Relaxed structures from a DFT study of the gas-phase reaction CH3CH2OH + Si(NH2)(OSiH3)3 → NH3 + Si(OSiH3)3(OCH2CH3); second reactant: a molecular model of an amino group on oxide, surface modeled: silicon oxynitride

They can include metastable forms and fragments. Learned potentials proposed many of the starting structures.

The reactants' complex (2 C, 17 H, 1 N, 4 O and 4 Si atoms, singlet), relaxed in ωB97X-D3(BJ):
28
pbc="F F F"
C 2.14 2.108 2.089
H 1.715 3.013 1.626
H 2.799 1.623 1.354
H 2.747 2.411 2.957
C 1.034 1.161 2.517
H 0.372 1.654 3.252
H 1.464 0.265 3.005
O 0.293 0.782 1.364
H -0.504 0.278 1.608
N -2.034 -0.802 0.84
H -2.182 -1.72 1.24
H -2.872 -0.248 0.967
Si -1.347 -0.755 -0.742
O -1.281 0.791 -1.202
Si -0.252 2.071 -1.304
H -0.546 3.066 -0.247
H -0.503 2.708 -2.625
H 1.163 1.637 -1.252
O 0.109 -1.467 -0.715
Si 1.491 -1.664 0.15
H 2.434 -0.54 -0.038
H 2.127 -2.903 -0.371
H 1.196 -1.874 1.591
O -2.247 -1.579 -1.82
Si -1.9 -2.332 -3.238
H -0.919 -1.537 -4.022
H -1.337 -3.681 -2.978
H -3.161 -2.466 -4.008
